Relaxed structures from a DFT study of a 3-layer stack of WSi2N4 in AbBcBbA BcCaCcB CaAbAaC stacking; sites lettered from the bottom, anions in capitals

They can include metastable forms, forms that only their symmetry keeps from distorting, and reference structures, such as a clean host or a free molecule. Many lattices were held, and may come from another functional.

A free-standing sheet (12 N, 6 Si and 3 W atoms), relaxed in r2SCAN+rVV10:
21
Lattice="2.5073 -1.4476 0 2.5073 1.4476 0 0 0 42" pbc="T T F"
N 0 0 7.569
Si 1.672 0 8.061
N 1.672 0 9.795
W 3.343 0 11.05
N 1.672 0 12.306
Si 1.672 0 14.039
N 0 0 14.528
N 1.672 0 17.522
Si 3.343 0 18.011
N 3.343 0 19.745
W 0 0 21
N 3.343 0 22.255
Si 3.343 0 23.989
N 1.672 0 24.478
N 3.343 0 27.471
Si 0 0 27.961
N 0 0 29.694
W 1.672 0 30.95
N 0 0 32.205
Si 0 0 33.939
N 3.343 0 34.431

A free-standing sheet (12 N, 6 Si and 3 W atoms), relaxed in rev-vdW-DF2:
21
Lattice="2.5192 -1.4544 0 2.5192 1.4544 0 0 0 42" pbc="T T F"
N 0 0 7.511
Si 1.679 0 8.009
N 1.679 0 9.753
W 3.359 0 11.009
N 1.679 0 12.265
Si 1.679 0 14.01
N 0 0 14.506
N 1.679 0 17.503
Si 3.359 0 18
N 3.359 0 19.744
W 0 0 21
N 3.359 0 22.256
Si 3.359 0 24
N 1.679 0 24.497
N 3.359 0 27.493
Si 0 0 27.991
N 0 0 29.735
W 1.679 0 30.991
N 0 0 32.247
Si 0 0 33.991
N 3.359 0 34.489

A free-standing sheet (12 N, 6 Si and 3 W atoms), relaxed in optB86b-vdW:
21
Lattice="2.5187 -1.4542 0 2.5187 1.4542 0 0 0 42" pbc="T T F"
N 0 0 7.509
Si 1.679 0 8.009
N 1.679 0 9.754
W 3.358 0 11.01
N 1.679 0 12.266
Si 1.679 0 14.011
N 0 0 14.51
N 1.679 0 17.499
Si 3.358 0 17.999
N 3.358 0 19.744
W 0 0 21
N 3.358 0 22.256
Si 3.358 0 24.001
N 1.679 0 24.5
N 3.358 0 27.489
Si 0 0 27.989
N 0 0 29.734
W 1.679 0 30.99
N 0 0 32.246
Si 0 0 33.991
N 3.358 0 34.492

A free-standing sheet (12 N, 6 Si and 3 W atoms), relaxed in LDA:
21
Lattice="2.4984 -1.4425 0 2.4984 1.4425 0 0 0 42" pbc="T T F"
N 0 0 7.608
Si 1.666 0 8.099
N 1.666 0 9.831
W 3.331 0 11.073
N 1.666 0 12.315
Si 1.666 0 14.047
N 0 0 14.536
N 1.666 0 17.536
Si 3.331 0 18.026
N 3.331 0 19.758
W 0 0 21
N 3.331 0 22.242
Si 3.331 0 23.974
N 1.666 0 24.463
N 3.331 0 27.463
Si 0 0 27.954
N 0 0 29.686
W 1.666 0 30.927
N 0 0 32.169
Si 0 0 33.902
N 3.331 0 34.393
